Relaxed surfaces of YMnC2 (Cmcm)

Miller indices refer to the conventional cell with roughly a = 4.3 Å, b = 9.4 Å, c = 4.9 Å. A slab's termination, or an adsorbate's site, needn't be the most stable one. Unless it was free, the lattice is the bulk crystal's, which may come from another functional.

A (010) slab (12 C, 6 Mn and 6 Y atoms, net moment 11.4 μB), relaxed in r2SCAN:
24
Lattice="4.2667 0 0 0 4.8541 0 0 0 28.0764" pbc="T T F"
Y 0 1.214 7.819
C 0.69 3.641 8.572
C 3.577 3.641 8.572
Mn 2.133 2.437 9.318
Mn 2.133 4.844 9.318
C 0.709 1.214 10.166
C 3.558 1.214 10.166
Y 0 3.641 11.058
Y 2.133 1.214 12.335
C 1.428 3.641 13.248
C 2.838 3.641 13.248
Mn 0 0 14.038
Mn 0 2.427 14.038
C 1.428 1.214 14.829
C 2.838 1.214 14.829
Y 2.133 3.641 15.742
Y 0 1.214 17.018
C 0.709 3.641 17.91
C 3.558 3.641 17.91
Mn 2.133 0.01 18.758
Mn 2.133 2.417 18.758
C 0.69 1.214 19.504
C 3.577 1.214 19.504
Y 0 3.641 20.258

A (130) slab (20 C, 10 Mn and 10 Y atoms, net moment 22.7 μB), relaxed in r2SCAN:
40
Lattice="4.8541 0 0 0 7.9327 0 0 0 27.4638" pbc="T T F"
C 1.214 6.388 8.243
C 1.214 5.062 8.433
Y 1.214 0.777 8.627
Mn 0.01 3.427 8.727
Mn 2.418 3.427 8.727
Y 3.641 6.223 8.845
C 3.641 1.839 8.885
C 3.641 0.68 9.689
C 1.214 2.769 10.226
C 1.214 1.611 11.025
Y 1.214 5.232 11.086
Mn 2.432 0.008 11.224
Mn 4.849 0.008 11.224
Y 3.641 2.727 11.344
C 3.641 6.295 11.389
C 3.641 5.173 12.256
C 1.214 7.249 12.694
C 1.214 6.105 13.519
Y 1.214 1.766 13.635
Mn 0 4.49 13.732
Mn 2.427 4.49 13.732
Y 3.641 7.215 13.829
C 3.641 2.875 13.945
C 3.641 1.731 14.77
C 1.214 3.807 15.208
C 1.214 2.686 16.075
Y 1.214 6.254 16.12
Mn 0.005 1.04 16.24
Mn 2.422 1.04 16.24
Y 3.641 3.748 16.378
C 3.641 7.37 16.439
C 3.641 6.212 17.238
C 1.214 0.368 17.775
Y 1.214 2.757 18.619
C 1.214 7.142 18.579
Mn 2.437 5.554 18.737
Mn 4.845 5.554 18.737
Y 3.641 0.271 18.837
C 3.641 3.919 19.031
C 3.641 2.593 19.221
